Relaxed structures from a DFT study of H on N's site in GaAl7N8 (Cm)

They can include metastable forms and reference structures, such as a clean host or a free molecule. Learned potentials proposed many of the starting structures, and made any amorphous part.

A periodic cell (Al28Ga4HN31, charge -1, net moment 1 μB), relaxed in HSE06:
64
Lattice="-5.0094 -6.2314 -5.3961 5.0094 -6.2314 5.3961 -5.0098 -6.2314 5.3975" pbc="T T T"
Al -5.019 -7.78 -2.748
N -4.39 -9.35 -1.89
N -4.429 -6.19 -1.878
Al -7.53 -9.377 -1.813
Al -2.495 -9.369 -1.826
Al -2.518 -6.243 -1.832
Al -2.512 -3.153 -1.827
Ga 0.012 -12.296 0.028
N -6.91 -9.358 -0.045
Ga -4.972 -9.365 -0.041
N -1.955 -9.355 -0.028
N -1.98 -6.251 -0.021
Ga -0.024 -6.268 -0.013
N -1.917 -3.145 -0.018
Al -0.024 -9.511 0.106
N -4.387 -10.956 0.902
Al -7.414 -10.911 0.894
Al -2.462 -10.937 0.882
N 0.595 -7.851 0.891
N -4.404 -7.766 0.878
Al -2.512 -7.814 0.888
Al -2.516 -4.69 0.888
N 0.597 -4.66 0.89
N 0.595 -1.58 0.878
H 1.224 -10.073 1.488
Al -0.056 -10.828 2.613
Al -5.02 -14.064 2.727
N -6.921 -14.037 2.687
N -1.912 -14.048 2.687
N -6.852 -10.946 2.712
Al -4.969 -10.936 2.692
N -1.968 -10.922 2.723
Al -5.026 -7.81 2.667
N -1.917 -7.813 2.689
Al -0.014 -7.822 2.678
N -1.911 -4.693 2.681
Al -0.01 -4.688 2.672
N -4.398 -6.282 3.51
N -4.425 -15.627 3.641
N -4.393 -12.504 3.56
Al -2.502 -12.494 3.593
N -4.432 -9.358 3.577
Al -2.538 -9.358 3.59
N 0.594 -9.342 3.611
Al 2.483 -6.268 3.568
Al -2.511 -6.25 3.588
N 0.576 -6.25 3.56
N -1.912 -12.491 5.387
Al -0.005 -12.462 5.357
N -1.984 -9.359 5.395
Ga -0.032 -9.359 5.416
Al -5.023 -9.343 5.375
N -1.866 -6.261 5.378
Al 0.041 -6.265 5.383
N 2.988 -6.289 5.357
Al -2.517 -14.064 6.278
N 0.598 -10.954 6.314
Al -2.517 -10.933 6.283
Al -2.525 -7.786 6.286
N 0.602 -7.789 6.346
Al 2.5 -7.823 6.281
N -1.918 -14.056 8.07
N -1.913 -10.937 8.077
Al -0.006 -10.946 8.106

A periodic cell (Al28Ga4HN31, charge -2), relaxed in HSE06:
64
Lattice="-5.0094 -6.2314 -5.3961 5.0094 -6.2314 5.3961 -5.0098 -6.2314 5.3975" pbc="T T T"
Al -5.019 -7.757 -2.731
N -4.391 -9.335 -1.888
N -4.443 -6.156 -1.876
Al -2.498 -9.345 -1.817
Al -2.53 -6.212 -1.839
Al -2.514 -3.146 -1.827
Ga -4.956 -9.363 -0.027
N -6.886 -9.347 -0.033
N -1.978 -9.309 -0.037
N -1.99 -6.223 -0.018
Ga -0.034 -6.25 -0.001
N -1.918 -3.131 -0.007
Al -0.018 -3.089 -0.011
Al -0.031 -9.524 0.213
Al -7.485 -10.937 0.842
N -4.347 -10.942 0.914
Al -2.38 -10.903 0.92
Al -2.519 -7.792 0.891
N 0.601 -7.808 0.909
N -4.408 -7.748 0.885
Al -2.521 -4.67 0.901
N 0.595 -4.639 0.897
N 0.607 -1.577 0.9
H 1.198 -10.02 1.49
Al -0.122 -10.766 2.593
N -6.919 -14.016 2.697
N -1.912 -14.035 2.71
N -6.858 -10.93 2.692
Al -4.968 -10.922 2.689
Al -5.029 -7.794 2.673
N -1.916 -7.802 2.695
Al -0.009 -7.812 2.692
N -1.904 -4.677 2.69
Al -0.002 -4.676 2.684
Al -5.019 -14.061 2.756
N -2.031 -10.912 2.807
N -4.386 -6.273 3.496
Al -2.527 -15.601 3.612
N -4.411 -12.493 3.577
Al -2.523 -12.488 3.627
N -4.446 -9.337 3.591
Al -2.556 -9.336 3.618
N 0.596 -9.317 3.645
Al 2.507 -6.252 3.594
Al -2.499 -6.237 3.601
N 0.601 -6.232 3.567
N -4.432 -15.621 3.679
N -1.913 -12.482 5.414
Al -0.008 -12.444 5.361
N -1.983 -9.346 5.419
Ga -0.028 -9.333 5.44
N -1.798 -6.288 5.364
Al 0.085 -6.252 5.399
N 3.02 -6.267 5.375
Ga -4.884 -18.476 5.463
Al -2.515 -14.064 6.292
Al -2.518 -10.921 6.3
N 0.594 -10.938 6.327
Al -2.509 -7.766 6.298
Al 2.522 -7.796 6.295
N 0.627 -7.777 6.38
N -1.917 -14.043 8.083
N -1.907 -10.918 8.091
Al 0.001 -10.929 8.127

A periodic cell (Al28Ga4HN31, charge -3, net moment 1 μB), relaxed in HSE06:
64
Lattice="-5.0094 -6.2314 -5.3961 5.0094 -6.2314 5.3961 -5.0098 -6.2314 5.3975" pbc="T T T"
Al -5.013 -7.768 -2.726
N -4.402 -9.357 -1.873
Al -2.511 -9.341 -1.82
N -4.446 -6.232 -1.768
Al -2.548 -6.222 -1.834
Al -2.522 -3.162 -1.828
N -6.908 -9.369 -0.023
Ga -4.976 -9.377 -0.012
N -1.989 -9.286 -0.041
N -1.992 -6.225 -0.009
Ga -0.041 -6.247 -0.015
N -1.925 -3.144 -0.007
Al -0.018 -3.106 -0.007
Al -0.03 -9.498 0.106
Ga 0.181 -12.118 0.204
Al -7.569 -10.986 0.862
N -4.33 -10.942 0.914
Al -2.339 -10.915 0.908
N -4.425 -7.773 0.927
Al -2.538 -7.789 0.9
N 0.577 -7.803 0.889
Al -2.536 -4.678 0.907
N 0.588 -4.658 0.898
N 0.597 -1.635 0.913
H 1.116 -9.996 1.454
Al -0.045 -10.889 2.557
N -6.922 -14.014 2.689
Al -5.022 -14.036 2.711
N -1.909 -14.041 2.711
N -6.852 -10.934 2.709
Al -4.968 -10.922 2.678
Al -5.029 -7.795 2.712
N -1.912 -7.81 2.693
Al -0.009 -7.834 2.682
N -1.907 -4.684 2.692
Al -0.007 -4.686 2.683
N -1.992 -10.914 2.799
N -4.385 -6.275 3.517
N 0.603 -6.248 3.544
N -4.432 -15.572 3.603
Al -2.533 -15.603 3.613
N -4.402 -12.487 3.565
Al -2.51 -12.487 3.621
N -4.436 -9.353 3.597
Al -2.538 -9.351 3.618
N 0.588 -9.359 3.619
Al 2.51 -6.261 3.595
Al -2.509 -6.245 3.618
N -1.93 -12.494 5.428
Al -0.021 -12.473 5.414
N -1.98 -9.355 5.422
Ga -0.03 -9.351 5.423
N -1.762 -6.305 5.353
Al 0.11 -6.253 5.385
N 2.981 -6.281 5.368
Al -2.537 -14.086 6.294
Al -2.526 -10.923 6.305
N 0.581 -10.944 6.342
Al -2.534 -7.756 6.289
N 0.628 -7.79 6.349
Al 2.524 -7.799 6.292
N -1.924 -14.057 8.084
N -1.911 -10.918 8.096
Al 0.001 -10.934 8.156

A periodic cell (Al28Ga4HN31, charge -4), relaxed in HSE06:
64
Lattice="-5.0094 -6.2314 -5.3961 5.0094 -6.2314 5.3961 -5.0098 -6.2314 5.3975" pbc="T T T"
Al -5.006 -7.757 -2.738
N -4.405 -9.365 -1.871
Al -2.516 -9.333 -1.82
Al -2.561 -6.219 -1.835
Al -2.525 -3.164 -1.823
N -4.445 -6.28 -1.681
Al -0.008 -9.488 0.008
N -6.912 -9.364 -0.023
Ga -4.981 -9.383 -0.015
N -1.985 -9.271 -0.043
Ga -0.045 -6.251 -0.023
N -1.993 -6.224 -0.004
N -1.932 -3.152 -0.005
Al -0.019 -3.121 -0.004
Ga 0.211 -11.943 0.33
Al -7.598 -10.993 0.87
N -4.325 -10.937 0.915
Al -2.303 -10.923 0.898
N -4.427 -7.8 0.941
Al -2.542 -7.788 0.907
N 0.571 -7.808 0.872
Al -2.546 -4.681 0.913
N 0.589 -4.677 0.891
N 0.605 -1.702 0.927
H 1.065 -9.985 1.44
Al -0.011 -10.978 2.606
N -6.926 -14.003 2.687
Al -5.029 -14.01 2.676
N -1.905 -14.034 2.712
N -6.845 -10.926 2.722
Al -4.966 -10.916 2.674
Al -5.027 -7.805 2.722
N -1.902 -7.817 2.693
Al -0.006 -7.848 2.671
N -1.904 -4.678 2.69
Al -0.007 -4.687 2.673
N -1.981 -10.907 2.806
N -4.419 -15.525 3.533
N -4.36 -6.293 3.454
N 0.601 -6.254 3.514
Al -2.532 -15.597 3.607
N -4.398 -12.479 3.557
Al -2.503 -12.482 3.621
N -4.433 -9.362 3.601
N 0.587 -9.375 3.616
Al -2.534 -9.349 3.621
Al 2.51 -6.26 3.59
Al -2.517 -6.243 3.624
N -1.737 -6.304 5.343
N -1.938 -12.494 5.439
Ga -0.034 -9.354 5.425
N -1.978 -9.35 5.423
N 2.908 -6.289 5.359
Al 0.138 -6.249 5.367
Al -0.028 -12.492 5.465
Al -2.544 -14.091 6.293
Al -2.527 -10.914 6.308
N 0.627 -7.789 6.33
Al 2.527 -7.798 6.291
Al -2.56 -7.732 6.282
N 0.574 -10.942 6.352
N -1.929 -14.063 8.082
N -1.912 -10.912 8.098
Al 0.009 -10.937 8.19

A periodic cell (Al28Ga4HN31, charge -2, net moment 2 μB), relaxed in HSE06:
64
Lattice="-5.0094 -6.2314 -5.3961 5.0094 -6.2314 5.3961 -5.0098 -6.2314 5.3975" pbc="T T T"
Al -5.004 -7.771 -2.723
N -4.39 -9.35 -1.862
Al -2.496 -9.341 -1.812
N -4.431 -6.243 -1.757
Al -2.533 -6.226 -1.82
Al -2.516 -3.146 -1.82
Al 0.012 -9.461 0.04
N -6.925 -9.354 -0.024
Ga -4.991 -9.357 -0.013
N -1.944 -9.314 -0.02
N -1.976 -6.226 -0.005
Ga -0.026 -6.234 -0.016
N -1.919 -3.131 -0.006
Al -0.008 -3.102 -0.008
Ga 0.07 -12.192 0.15
Al -7.569 -10.93 0.902
N -4.361 -10.935 0.912
Al -2.425 -10.912 0.899
N -4.409 -7.771 0.932
Al -2.516 -7.79 0.905
N 0.581 -7.8 0.89
Al -2.523 -4.673 0.905
N 0.597 -4.647 0.905
N 0.598 -1.61 0.904
H 1.127 -9.983 1.455
Al 0.016 -10.924 2.595
N -6.916 -14.012 2.693
Al -5.014 -14.015 2.698
N -1.9 -14.029 2.7
N -6.86 -10.926 2.718
Al -4.978 -10.911 2.687
N -1.935 -10.904 2.743
Al -5.019 -7.791 2.716
N -1.905 -7.798 2.701
Al -0.003 -7.821 2.686
N -1.904 -4.676 2.694
Al -0.003 -4.678 2.687
N -4.39 -6.261 3.542
N -4.42 -15.557 3.576
Al -2.521 -15.587 3.597
N -4.384 -12.469 3.558
Al -2.488 -12.471 3.605
N -4.42 -9.352 3.595
N 0.593 -9.359 3.606
Al -2.517 -9.348 3.605
Al 2.504 -6.25 3.593
Al -2.511 -6.234 3.609
N 0.593 -6.241 3.566
N -1.92 -12.478 5.417
Al -0.01 -12.471 5.421
N -1.972 -9.347 5.413
Ga -0.023 -9.349 5.417
N -1.845 -6.254 5.38
N 3.01 -6.261 5.374
Al 0.048 -6.236 5.387
Al -2.531 -14.06 6.294
Al -2.518 -10.913 6.305
N 0.593 -10.939 6.339
Al -2.535 -7.763 6.294
N 0.615 -7.764 6.326
Al 2.517 -7.792 6.29
N -1.918 -14.042 8.087
N -1.907 -10.914 8.098
Al 0.005 -10.923 8.142

A periodic cell (Al28Ga4HN31, charge +2), relaxed in DD-RSH-CAM:
64
Lattice="-5.0094 -6.2314 -5.3961 5.0094 -6.2314 5.3961 -5.0098 -6.2314 5.3975" pbc="T T T"
Al -5.015 -7.79 -2.694
Al -7.515 -9.352 -1.814
N -4.382 -9.339 -1.85
Al -2.494 -9.349 -1.828
N -4.413 -6.228 -1.806
Al -2.503 -6.239 -1.799
Al -2.477 -3.105 -1.798
N -1.965 -12.448 0.003
N -6.966 -9.342 -0.004
Ga -4.974 -9.308 -0.028
N -1.914 -9.349 0.003
Al -5.004 -6.23 0.022
N -1.951 -6.23 -0.003
Ga -0.003 -6.207 0.004
N -1.897 -3.11 0.001
Al 0.006 -3.127 0.007
Al -7.093 -10.912 0.904
N -4.451 -10.934 0.919
Al -2.531 -10.897 0.906
H 0.487 -10.898 0.908
N -4.391 -7.752 0.924
Al -2.505 -7.771 0.917
N 0.615 -7.835 0.922
Al -2.498 -4.668 0.904
N 0.621 -4.637 0.925
N 0.62 -1.567 0.926
N -6.901 -14.014 2.7
Al -5.004 -14.002 2.681
N -1.898 -14.026 2.704
N -6.897 -10.909 2.715
Al -4.968 -10.904 2.742
N -1.908 -10.899 2.693
Al -5.006 -7.794 2.691
N -1.898 -7.788 2.702
Al -0.004 -7.79 2.699
N -1.896 -4.667 2.701
Al 0.004 -4.67 2.697
Al -0.071 -10.904 2.883
N 0.631 -9.35 3.543
N -4.416 -15.578 3.594
N -4.381 -12.469 3.567
Al -2.494 -12.481 3.605
N -4.413 -9.336 3.605
Al -2.518 -9.324 3.602
N -4.379 -6.218 3.565
Al -2.475 -6.223 3.584
N 0.599 -6.236 3.583
Al 2.493 -6.223 3.568
Al -5.084 -15.415 5.296
Ga -5.08 -6.368 5.309
N -1.899 -12.466 5.398
N -1.951 -9.344 5.393
Ga -0.002 -9.345 5.411
Al 0.046 -6.263 5.371
N -1.886 -6.245 5.389
Al -2.495 -14.013 6.308
Al -2.496 -10.907 6.298
N 0.617 -10.933 6.316
Al -2.489 -7.792 6.306
N 0.625 -7.761 6.311
Al 2.508 -7.804 6.312
N -1.893 -14.014 8.098
N -1.894 -10.906 8.094
Al -0.003 -10.902 8.085

A periodic cell (Al28Ga4HN31, charge +1, net moment 1 μB), relaxed in DD-RSH-CAM:
64
Lattice="-5.0094 -6.2314 -5.3961 5.0094 -6.2314 5.3961 -5.0098 -6.2314 5.3975" pbc="T T T"
Al -5.016 -7.778 -2.72
N -4.396 -9.342 -1.867
Al -7.517 -9.354 -1.819
Al -2.505 -9.352 -1.833
N -4.403 -6.234 -1.8
Al -2.495 -6.243 -1.792
Al -2.479 -3.111 -1.789
N -6.926 -12.446 0.005
N -6.972 -9.359 -0.009
Ga -4.992 -9.34 -0.029
N -1.93 -9.348 -0.013
Al -5.011 -6.239 0.014
N -1.953 -6.24 0.003
N -1.901 -3.119 0.003
N -4.411 -10.936 0.918
Al -2.503 -10.915 0.882
N 0.601 -7.877 0.903
N -4.398 -7.768 0.903
Al -2.509 -7.787 0.911
Al -2.502 -4.673 0.899
N 0.614 -4.643 0.909
N 0.602 -1.541 0.896
Al -7.283 -10.897 0.959
H 0.971 -10.631 1.355
N -6.913 -14.016 2.696
Al -5.012 -14.005 2.683
N -1.901 -14.027 2.694
Al -4.965 -10.909 2.725
N -1.863 -10.901 2.675
Al -5.014 -7.812 2.673
N -1.901 -7.793 2.699
Al -0.009 -7.798 2.691
N -1.909 -4.671 2.694
Al -0.013 -4.671 2.68
N -6.858 -10.915 2.752
Al 0.005 -10.887 2.853
N -4.386 -6.254 3.502
N -4.413 -15.579 3.565
N -4.366 -12.471 3.56
Al -2.475 -12.477 3.591
N -4.403 -9.346 3.595
Al -2.508 -9.335 3.588
N 0.627 -9.324 3.592
Al -2.495 -6.227 3.584
N 0.569 -6.233 3.568
Al 2.465 -6.24 3.557
Al -5.077 -15.533 5.293
Ga -5.012 -12.466 5.394
N -1.908 -12.471 5.394
Al -5.008 -9.34 5.393
N -1.969 -9.34 5.392
Ga -0.017 -9.336 5.426
N 2.979 -6.257 5.365
Al 0.022 -6.239 5.378
Al -2.508 -14.031 6.293
Al -2.504 -10.91 6.291
N 0.61 -10.939 6.307
Al -2.513 -7.774 6.296
Al 2.496 -7.811 6.299
N 0.606 -7.75 6.317
N -1.908 -14.028 8.083
N -1.908 -10.916 8.088
Al -0.008 -10.918 8.081
Ga -0.091 -12.474 10.687

A periodic cell (Al28Ga4HN31), relaxed in DD-RSH-CAM:
64
Lattice="-5.0094 -6.2314 -5.3961 5.0094 -6.2314 5.3961 -5.0098 -6.2314 5.3975" pbc="T T T"
Al -5.017 -7.787 -2.747
N -4.405 -9.353 -1.887
Al -7.528 -9.368 -1.827
Al -2.517 -9.364 -1.844
Al -2.491 -6.256 -1.801
N -4.405 -6.227 -1.841
Al -2.498 -3.148 -1.812
Al -0.081 -9.439 -0.077
N -6.931 -12.446 0.012
Ga -0.086 -12.305 -0.021
N -6.947 -9.367 -0.034
Ga -4.984 -9.35 -0.041
N -1.971 -9.35 -0.031
N -1.963 -6.257 -0.001
Al -5.016 -6.245 -0.016
N -1.917 -3.136 -0.009
N -4.413 -10.947 0.911
Al -2.497 -10.937 0.866
N 0.574 -7.92 0.887
N -4.415 -7.771 0.897
Al -2.525 -7.802 0.901
Al -2.515 -4.689 0.888
N 0.592 -4.662 0.891
N 0.58 -1.542 0.876
Al -7.285 -10.883 0.988
H 1.282 -10.337 1.591
N -6.919 -14.032 2.684
Al -5.016 -14.033 2.686
N -1.905 -14.043 2.678
Al -4.934 -10.93 2.728
N -1.883 -10.908 2.674
Al 0.023 -10.891 2.708
Al -5.023 -7.806 2.683
N -1.915 -7.8 2.695
Al -0.02 -7.82 2.682
N -1.919 -4.686 2.682
Al -0.023 -4.686 2.668
N -6.793 -10.95 2.782
N -4.407 -6.26 3.519
N -4.426 -15.603 3.561
N -4.358 -12.503 3.559
Al -2.474 -12.49 3.577
N -4.402 -9.35 3.585
Al -2.512 -9.348 3.584
N 0.598 -9.346 3.591
Al 2.461 -6.267 3.552
Al -2.521 -6.234 3.591
N 0.556 -6.249 3.554
N 2.944 -6.285 5.344
Ga -5.021 -12.506 5.383
N -1.917 -12.489 5.384
N -1.987 -9.352 5.393
Ga -0.036 -9.356 5.409
Al -5.017 -9.333 5.378
Al 0.021 -6.252 5.376
Al -2.529 -14.065 6.278
N 0.596 -10.954 6.294
Al -2.524 -10.926 6.281
Al -2.541 -7.778 6.287
N 0.585 -7.774 6.313
Al 2.482 -7.82 6.278
N -1.922 -14.056 8.067
N -1.919 -10.933 8.075
Al -0.013 -10.942 8.074

A periodic cell (Al28Ga4HN31, charge -1, net moment 1 μB), relaxed in DD-RSH-CAM:
64
Lattice="-5.0094 -6.2314 -5.3961 5.0094 -6.2314 5.3961 -5.0098 -6.2314 5.3975" pbc="T T T"
Al -5.016 -7.781 -2.745
N -4.391 -9.352 -1.893
N -4.43 -6.19 -1.874
Al -7.533 -9.375 -1.814
Al -2.499 -9.366 -1.83
Al -2.518 -6.243 -1.83
Al -2.51 -3.156 -1.832
Ga 0.009 -12.311 0.019
N -6.908 -9.356 -0.049
Ga -4.97 -9.363 -0.043
N -1.962 -9.352 -0.03
Ga -0.024 -6.265 -0.016
N -1.981 -6.25 -0.019
N -1.919 -3.145 -0.018
Al -0.03 -9.499 0.101
N -4.384 -10.955 0.902
Al -7.403 -10.906 0.897
Al -2.459 -10.936 0.887
N -4.409 -7.768 0.883
Al -2.519 -7.81 0.888
N 0.589 -7.848 0.893
Al -2.521 -4.69 0.888
N 0.593 -4.659 0.891
N 0.594 -1.583 0.882
H 1.23 -10.096 1.479
Al -0.057 -10.825 2.622
Al -5.017 -14.058 2.723
N -6.919 -14.035 2.685
N -1.909 -14.048 2.684
N -6.844 -10.951 2.714
Al -4.963 -10.938 2.693
N -1.968 -10.922 2.731
Al -5.024 -7.809 2.671
N -1.915 -7.812 2.687
Al -0.012 -7.826 2.68
N -1.911 -4.691 2.68
Al -0.01 -4.688 2.672
N -4.396 -6.28 3.507
N -4.43 -15.624 3.636
N -4.389 -12.504 3.559
Al -2.502 -12.497 3.594
N -4.43 -9.359 3.577
Al -2.537 -9.355 3.593
N 0.597 -9.342 3.613
N 0.577 -6.251 3.559
Al 2.482 -6.271 3.567
Al -2.51 -6.249 3.588
N -1.914 -12.491 5.391
Al -0.006 -12.466 5.363
N -1.985 -9.361 5.397
Ga -0.031 -9.357 5.417
Al -5.022 -9.344 5.375
N -1.864 -6.26 5.38
Al 0.045 -6.264 5.384
N 2.987 -6.287 5.355
Al -2.523 -14.069 6.277
N 0.594 -10.955 6.312
Al -2.522 -10.931 6.286
Al -2.526 -7.787 6.286
N 0.601 -7.787 6.344
Al 2.497 -7.82 6.28
N -1.917 -14.057 8.067
N -1.911 -10.937 8.08
Al -0.004 -10.946 8.105

A periodic cell (Al28Ga4HN31, charge -2), relaxed in DD-RSH-CAM:
64
Lattice="-5.0094 -6.2314 -5.3961 5.0094 -6.2314 5.3961 -5.0098 -6.2314 5.3975" pbc="T T T"
Al -5.017 -7.758 -2.731
N -4.391 -9.336 -1.89
N -4.445 -6.159 -1.869
Al -2.5 -9.343 -1.82
Al -2.53 -6.213 -1.836
Al -2.514 -3.149 -1.83
Ga -4.953 -9.361 -0.028
N -6.884 -9.345 -0.037
N -1.983 -9.308 -0.038
N -1.991 -6.222 -0.014
Ga -0.033 -6.247 -0.003
N -1.916 -3.129 -0.006
Al -0.014 -3.092 -0.009
Al -0.033 -9.519 0.211
Al -7.477 -10.933 0.846
N -4.344 -10.94 0.914
Al -2.377 -10.904 0.922
Al -2.525 -7.79 0.891
N 0.597 -7.806 0.908
N -4.411 -7.749 0.889
Al -2.524 -4.669 0.902
N 0.593 -4.64 0.9
N 0.604 -1.579 0.901
H 1.201 -10.037 1.481
Al -0.121 -10.765 2.598
N -6.919 -14.014 2.694
N -1.91 -14.034 2.708
N -6.851 -10.934 2.697
Al -4.963 -10.924 2.688
Al -5.027 -7.793 2.675
N -1.915 -7.801 2.694
Al -0.008 -7.817 2.691
N -1.905 -4.677 2.691
Al -0.002 -4.674 2.684
Al -5.018 -14.053 2.751
N -2.03 -10.91 2.81
N -4.386 -6.273 3.496
Al -2.529 -15.599 3.612
N -4.408 -12.493 3.577
Al -2.523 -12.487 3.627
N -4.445 -9.337 3.591
Al -2.555 -9.335 3.621
N 0.598 -9.318 3.644
Al 2.503 -6.254 3.591
Al -2.5 -6.238 3.602
N 0.598 -6.233 3.565
N -4.436 -15.614 3.672
N -1.915 -12.483 5.417
Al -0.008 -12.445 5.369
N -1.982 -9.347 5.421
Ga -0.025 -9.333 5.438
N -1.795 -6.287 5.366
Al 0.088 -6.251 5.399
N 3.021 -6.268 5.372
Ga -4.887 -18.485 5.457
Al -2.52 -14.068 6.292
Al -2.521 -10.919 6.301
N 0.592 -10.936 6.329
Al -2.512 -7.767 6.296
Al 2.517 -7.793 6.295
N 0.625 -7.776 6.377
N -1.915 -14.044 8.081
N -1.907 -10.918 8.092
Al 0.002 -10.93 8.128

A periodic cell (Al28Ga4HN31, charge -3, net moment 1 μB), relaxed in DD-RSH-CAM:
64
Lattice="-5.0094 -6.2314 -5.3961 5.0094 -6.2314 5.3961 -5.0098 -6.2314 5.3975" pbc="T T T"
Al -5.013 -7.768 -2.726
N -4.401 -9.357 -1.876
Al -2.512 -9.34 -1.82
N -4.445 -6.233 -1.765
Al -2.548 -6.222 -1.833
Al -2.522 -3.161 -1.828
N -6.906 -9.365 -0.025
Ga -4.973 -9.375 -0.013
N -1.994 -9.285 -0.041
N -1.992 -6.225 -0.008
Ga -0.038 -6.246 -0.014
N -1.925 -3.143 -0.005
Al -0.017 -3.107 -0.005
Al -0.033 -9.492 0.103
Ga 0.172 -12.137 0.192
Al -7.56 -10.984 0.861
N -4.334 -10.944 0.916
Al -2.343 -10.915 0.908
N -4.424 -7.772 0.928
Al -2.539 -7.787 0.9
N 0.579 -7.804 0.891
Al -2.535 -4.678 0.907
N 0.59 -4.656 0.899
N 0.6 -1.639 0.915
H 1.116 -10.003 1.452
Al -0.049 -10.889 2.565
N -6.921 -14.014 2.69
Al -5.021 -14.034 2.71
N -1.908 -14.039 2.71
N -6.85 -10.934 2.713
Al -4.968 -10.922 2.681
Al -5.028 -7.795 2.711
N -1.913 -7.81 2.694
Al -0.01 -7.835 2.682
N -1.906 -4.683 2.691
Al -0.006 -4.685 2.682
N -1.996 -10.913 2.8
N -4.383 -6.275 3.512
N 0.601 -6.248 3.542
N -4.431 -15.57 3.599
Al -2.532 -15.602 3.613
N -4.401 -12.487 3.564
Al -2.51 -12.486 3.621
N -4.437 -9.351 3.598
Al -2.54 -9.35 3.619
N 0.589 -9.357 3.619
Al 2.506 -6.261 3.595
Al -2.507 -6.244 3.617
N -1.93 -12.493 5.429
Al -0.02 -12.474 5.417
N -1.98 -9.356 5.422
Ga -0.028 -9.351 5.424
N -1.76 -6.308 5.351
Al 0.11 -6.254 5.385
N 2.975 -6.282 5.367
Al -2.536 -14.086 6.294
Al -2.526 -10.922 6.305
N 0.583 -10.945 6.343
Al -2.532 -7.758 6.29
N 0.627 -7.787 6.35
Al 2.521 -7.798 6.293
N -1.923 -14.056 8.084
N -1.911 -10.918 8.097
Al 0.002 -10.933 8.156

A periodic cell (Al28Ga4HN31, charge -4), relaxed in DD-RSH-CAM:
64
Lattice="-5.0094 -6.2314 -5.3961 5.0094 -6.2314 5.3961 -5.0098 -6.2314 5.3975" pbc="T T T"
Al -5.006 -7.758 -2.737
N -4.404 -9.365 -1.873
Al -2.517 -9.333 -1.821
Al -2.56 -6.219 -1.834
Al -2.524 -3.163 -1.823
N -4.444 -6.281 -1.68
Al -0.012 -9.485 0.006
N -6.911 -9.361 -0.024
Ga -4.979 -9.38 -0.015
N -1.991 -9.269 -0.043
Ga -0.042 -6.251 -0.022
N -1.992 -6.223 -0.003
N -1.931 -3.15 -0.003
Al -0.017 -3.121 -0.001
Ga 0.203 -11.967 0.316
Al -7.592 -10.993 0.871
N -4.331 -10.939 0.917
Al -2.31 -10.922 0.899
N -4.427 -7.797 0.943
Al -2.543 -7.786 0.906
N 0.573 -7.808 0.874
Al -2.545 -4.681 0.912
N 0.59 -4.675 0.892
N 0.608 -1.705 0.93
H 1.063 -9.997 1.433
Al -0.014 -10.978 2.608
N -6.924 -14.003 2.688
Al -5.027 -14.009 2.676
N -1.904 -14.033 2.711
N -6.843 -10.925 2.727
Al -4.966 -10.915 2.677
Al -5.026 -7.802 2.721
N -1.902 -7.817 2.693
Al -0.007 -7.848 2.67
N -1.903 -4.677 2.689
Al -0.006 -4.685 2.673
N -1.985 -10.907 2.807
N -4.419 -15.524 3.53
N -4.358 -6.292 3.452
N 0.6 -6.253 3.514
Al -2.532 -15.596 3.608
N -4.397 -12.479 3.556
Al -2.503 -12.481 3.62
N -4.433 -9.36 3.602
N 0.589 -9.373 3.615
Al -2.535 -9.35 3.622
Al 2.506 -6.26 3.591
Al -2.515 -6.242 3.622
N -1.736 -6.308 5.341
N -1.937 -12.492 5.439
N -1.977 -9.351 5.423
Ga -0.031 -9.354 5.424
Al 0.136 -6.251 5.368
N 2.903 -6.288 5.359
Al -0.026 -12.492 5.466
Al -2.543 -14.091 6.294
Al -2.527 -10.914 6.308
N 0.626 -7.787 6.331
Al 2.523 -7.796 6.291
Al -2.556 -7.735 6.284
N 0.576 -10.943 6.352
N -1.928 -14.061 8.083
N -1.912 -10.912 8.098
Al 0.01 -10.936 8.188

A periodic cell (Al28Ga4HN31, charge -2, net moment 2 μB), relaxed in DD-RSH-CAM:
64
Lattice="-5.0094 -6.2314 -5.3961 5.0094 -6.2314 5.3961 -5.0098 -6.2314 5.3975" pbc="T T T"
Al -5.004 -7.769 -2.723
N -4.39 -9.349 -1.866
Al -2.498 -9.34 -1.814
N -4.43 -6.244 -1.754
Al -2.533 -6.225 -1.818
Al -2.516 -3.145 -1.821
Al 0.007 -9.454 0.036
N -6.922 -9.351 -0.026
Ga -4.986 -9.356 -0.014
N -1.951 -9.312 -0.021
N -1.977 -6.226 -0.004
Ga -0.024 -6.234 -0.015
N -1.92 -3.13 -0.005
Al -0.009 -3.104 -0.006
Ga 0.063 -12.21 0.14
Al -7.554 -10.927 0.904
N -4.361 -10.937 0.913
Al -2.426 -10.912 0.899
N -4.409 -7.77 0.934
Al -2.518 -7.788 0.906
N 0.582 -7.802 0.891
Al -2.523 -4.673 0.905
N 0.598 -4.646 0.905
N 0.599 -1.615 0.905
H 1.135 -9.99 1.454
Al 0.012 -10.924 2.604
N -6.916 -14.011 2.693
Al -5.014 -14.014 2.696
N -1.9 -14.028 2.699
N -6.856 -10.926 2.723
Al -4.976 -10.912 2.69
N -1.939 -10.903 2.745
Al -5.019 -7.791 2.715
N -1.905 -7.798 2.701
Al -0.004 -7.822 2.686
N -1.904 -4.675 2.693
Al -0.003 -4.676 2.686
N -4.389 -6.262 3.537
N -4.419 -15.555 3.573
Al -2.521 -15.586 3.597
N -4.384 -12.47 3.557
Al -2.489 -12.471 3.605
N -4.421 -9.351 3.596
N 0.594 -9.357 3.606
Al -2.519 -9.348 3.606
Al 2.501 -6.25 3.592
Al -2.51 -6.234 3.609
N 0.591 -6.24 3.563
N -1.921 -12.478 5.418
Al -0.01 -12.472 5.424
N -1.974 -9.347 5.413
Ga -0.021 -9.349 5.417
N -1.843 -6.255 5.379
N 3.003 -6.262 5.373
Al 0.05 -6.236 5.386
Al -2.53 -14.061 6.294
Al -2.518 -10.912 6.305
N 0.593 -10.94 6.341
Al -2.534 -7.763 6.294
N 0.614 -7.763 6.327
Al 2.513 -7.792 6.29
N -1.917 -14.041 8.087
N -1.907 -10.914 8.098
Al 0.006 -10.923 8.142
